Relaxed point defects in ThIr4B4 (P42/n)

Each is one defect in a periodic cell, named by the atoms that it adds and removes. Nearby atoms may have rearranged, and its site needn't be the most stable one. Unless it was free, the lattice is the bulk crystal's, which may come from another functional.

One interstitial H atom (B16HIr16Th4), relaxed in r2SCAN with the lattice free:
37
Lattice="0 0 -7.8909 -7.7383 0 19.7271 0 7.7383 -19.7271" pbc="T T T"
Th -1.934 5.801 -16.771
B -0.7 3.638 -14.377
B -4.579 7.496 -13.25
Th -1.934 5.801 -12.834
Ir -0.643 2.768 -12.387
Ir -4.581 6.635 -11.286
H -1.934 5.801 -10.857
B -0.697 3.627 -10.432
B -4.569 7.489 -9.31
B -0.245 0.698 -8.458
Ir -0.646 2.763 -8.451
B -4.096 4.566 -7.337
Ir -4.543 6.622 -7.336
Ir -1.1 0.709 -6.483
Ir -2.755 3.191 -6.487
Ir -4.971 4.513 -5.373
Ir -6.64 7.091 -5.382
B -0.238 0.707 -4.518
B -3.623 3.165 -4.513
B -4.107 4.563 -3.392
B -7.51 7.035 -3.391
Ir -1.113 0.671 -2.542
Ir -2.768 3.153 -2.537
Ir -4.966 4.51 -1.436
Ir -6.635 7.088 -1.427
Ir -3.225 1.095 -0.551
B -3.63 3.155 -0.573
Ir -7.025 4.966 0.55
B -7.499 7.038 0.554
B -3.171 0.236 1.405
B -7.037 4.112 2.526
Ir -3.222 1.1 3.386
Ir -7.063 4.979 4.5
Th -5.803 1.931 4.923
B -3.168 0.225 5.35
B -7.027 4.105 6.477
Th -5.803 1.931 8.872
